Relaxed surfaces of ScTaGe (I4/mmm)

Miller indices refer to the conventional cell with roughly a = 3.9 Å, c = 14.4 Å. A slab's termination, or an adsorbate's site, needn't be the most stable one. Unless it was free, the lattice is the bulk crystal's, which may come from another functional.

A (001) slab (4 Ge, 4 Sc and 4 Ta atoms, net moment 0.6 μB), relaxed in r2SCAN:
12
Lattice="3.9025 0 0 0 3.9025 0 0 0 27.5441" pbc="T T F"
Sc 1.951 1.951 7.563
Ge 0 0 8.035
Ta 1.951 0 10.051
Ta 0 1.951 10.051
Ge 0 0 12.049
Sc 1.951 1.951 12.65
Sc 0 0 14.894
Ge 1.951 1.951 15.496
Ta 1.951 0 17.494
Ta 0 1.951 17.494
Ge 1.951 1.951 19.509
Sc 0 0 19.981
